Relaxed structures: BaTiP2

In BaTiP2, every Ti atom was replaced by V, Zr or Hf. Each began in the structure of BaTiP2, and the atoms and the lattice relaxed within its symmetry.

BaVP2 (P4/nmm), spin-polarized, unstable to distortion according to a learned potential, relaxed in r2SCAN (VASP) (doubtful):
{"group": "P4/nmm", "origin": 2, "cell": {"a": 4.655, "c": 9.069}, "sites": [["Ba", "2c", 0.25, 0.25, 0.6955], ["P", "2a", 0.25, 0.75, 0], ["P", "2c", 0.25, 0.25, 0.3331], ["V", "2c", 0.25, 0.25, 0.091]]}

BaZrP2 (P4/nmm), relaxed in r2SCAN (VASP):
{"group": "P4/nmm", "origin": 2, "cell": {"a": 4.918, "c": 9.521}, "sites": [["Ba", "2c", 0.25, 0.25, 0.675], ["P", "2a", 0.25, 0.75, 0], ["P", "2c", 0.25, 0.25, 0.3391], ["Zr", "2c", 0.25, 0.25, 0.0858]]}

BaHfP2 (P4/nmm), relaxed in r2SCAN (VASP):
{"group": "P4/nmm", "origin": 2, "cell": {"a": 4.877, "c": 9.484}, "sites": [["Ba", "2c", 0.25, 0.25, 0.6747], ["Hf", "2c", 0.25, 0.25, 0.0852], ["P", "2a", 0.25, 0.75, 0], ["P", "2c", 0.25, 0.25, 0.3372]]}

BaHfP2 (P4/nmm), held on the lattice of BaTiP2, relaxed in PBEsol (Quantum ESPRESSO):
{"group": "P4/nmm", "origin": 2, "cell": {"a": 4.683, "c": 8.966}, "sites": [["Ba", "2c", 0.25, 0.25, 0.6842], ["Hf", "2c", 0.25, 0.25, 0.0873], ["P", "2a", 0.25, 0.75, 0], ["P", "2c", 0.25, 0.25, 0.3498]]}

BaHfP2 (P4/nmm), held on the lattice of BaTiP2, relaxed in r2SCAN (VASP):
{"group": "P4/nmm", "origin": 2, "cell": {"a": 4.732, "c": 9.159}, "sites": [["Ba", "2c", 0.25, 0.25, 0.68], ["Hf", "2c", 0.25, 0.25, 0.0881], ["P", "2a", 0.25, 0.75, 0], ["P", "2c", 0.25, 0.25, 0.3456]]}
